Relaxed structures from a DFT study of gaseous SiF4(NH3); name: amminetetrafluorosilicon

They can include metastable forms and fragments. An ion may have rearranged or come apart. Learned potentials proposed many of the starting structures.

The neutral form of SiF4(NH3) (4 F, 3 H, 1 N and 1 Si atoms, singlet), relaxed in ωB97X-D3(BJ):
9
pbc="F F F"
Si -0.118 -0.834 0.408
F 1.354 -1.096 -0.171
F -1.362 -0.924 -0.6
F -0.32 -2.264 1.111
F -0.27 0.066 1.727
N 0.145 1.026 -0.503
H 0.952 1.501 -0.111
H 0.292 0.916 -1.501
H -0.672 1.61 -0.361

The cation of SiF4(NH3) (4 F, 3 H, 1 N and 1 Si atoms, charge +1, doublet), relaxed in ωB97X-D3(BJ):
9
pbc="F F F"
Si -0.318 -1.811 0.689
F 0.93 -2.23 1.517
F -0.009 -0.338 0.104
F -0.547 -2.734 -0.542
F -1.592 -1.672 1.572
N 0.383 2.196 -0.835
H 0.243 2.414 -1.825
H 0.688 2.941 -0.203
H 0.221 1.233 -0.477
